Relaxed crystal structures

CoF3 (P-1), relaxed in r2SCAN+U:
{"group": "P-1", "cell": {"a": 3.835, "b": 7.372, "c": 7.374, "alpha": 119.98, "beta": 90.5, "gamma": 90.66}, "sites": [["Co", "1a", 0, 0, 0], ["Co", "1b", 0, 0, 0.5], ["Co", "1c", 0, 0.5, 0], ["F", "1d", 0.5, 0, 0], ["F", "1e", 0.5, 0.5, 0], ["F", "1f", 0.5, 0, 0.5], ["F", "2i", 0.0017, 0.7174, 0.9204], ["F", "2i", 0.0034, 0.297, 0.7175], ["F", "2i", 0.0112, 0.0794, 0.297]]}

Co2Sc3F15 (Pmm2), relaxed in r2SCAN+U:
{"group": "Pmm2", "cell": {"a": 10.527, "b": 3.963, "c": 7.643}, "sites": [["Sc", "1a", 0, 0, 0], ["Sc", "2e", 0.3127, 0, 0.731], ["Co", "2e", 0.3232, 0, 0.2311], ["F", "1b", 0, 0.5, -0.0011], ["F", "2f", 0.3118, 0.5, 0.7313], ["F", "2f", 0.3228, 0.5, 0.2306], ["F", "2e", 0.1449, 0, 0.1717], ["F", "2e", 0.1308, 0, 0.8048], ["F", "2e", 0.3579, 0, -0.0089], ["F", "2e", 0.2816, 0, 0.4701], ["F", "1c", 0.5, 0, 0.2915], ["F", "1c", 0.5, 0, 0.6857]]}

Co3Sc2F15 (P2/m), relaxed in r2SCAN+U:
{"group": "P2/m", "cell": {"a": 7.585, "b": 3.924, "c": 10.292, "beta": 90.65}, "sites": [["Co", "1a", 0, 0, 0], ["Sc", "2m", 0.7389, 0, 0.3125], ["Co", "2m", 0.2396, 0, 0.3142], ["F", "1b", 0, 0.5, 0], ["F", "2n", 0.7337, 0.5, 0.3145], ["F", "2n", 0.2387, 0.5, 0.3137], ["F", "2m", 0.1696, 0, 0.1314], ["F", "2m", 0.8138, 0, 0.128], ["F", "2m", 0.0028, 0, 0.3581], ["F", "2m", 0.4756, 0, 0.268], ["F", "2m", 0.3054, 0, 0.4955]]}

Co3Sc2F15 (Pmm2), relaxed in r2SCAN+U:
{"group": "Pmm2", "cell": {"a": 10.261, "b": 3.923, "c": 7.586}, "sites": [["Co", "1a", 0, 0, 0], ["Sc", "2e", 0.3087, 0, 0.7294], ["Co", "2e", 0.3167, 0, 0.2295], ["F", "1b", 0, 0.5, -0.0031], ["F", "2f", 0.3095, 0.5, 0.7259], ["F", "2f", 0.3164, 0.5, 0.2294], ["F", "2e", 0.1321, 0, 0.1728], ["F", "2e", 0.1242, 0, 0.8124], ["F", "2e", 0.3585, 0, 0.9895], ["F", "2e", 0.2687, 0, 0.4673], ["F", "1c", 0.5, 0, 0.2821], ["F", "1c", 0.5, 0, 0.6768]]}

Co3Sc2F15 (C2/m), relaxed in PBEsol:
{"group": "C2/m", "cell": {"a": 20.306, "b": 7.8, "c": 7.586, "beta": 90.8}, "sites": [["Co", "2a", 0, 0, 0], ["Co", "2b", 0, 0.5, 0], ["Co", "4i", 0.1538, 0, 0.2408], ["Co", "4i", 0.3439, 0, 0.757], ["Sc", "4i", 0.1553, 0, 0.7427], ["Sc", "4i", 0.341, 0, 0.2581], ["F", "4g", 0, 0.2367, 0], ["F", "4i", 0.0608, 0, 0.8258], ["F", "4i", 0.0618, 0, 0.1771], ["F", "4i", 0.1302, 0, 0.4869], ["F", "4i", 0.1796, 0, 0.9995], ["F", "4i", 0.246, 0, 0.3141], ["F", "4i", 0.2544, 0, 0.6959], ["F", "4i", 0.3199, 0, 0.9993], ["F", "4i", 0.3675, 0, 0.5134], ["F", "4i", 0.4322, 0, 0.819], ["F", "4i", 0.4379, 0, 0.1762], ["F", "8j", 0.1553, 0.2497, 0.7409], ["F", "8j", 0.1557, 0.2418, 0.2422]]}
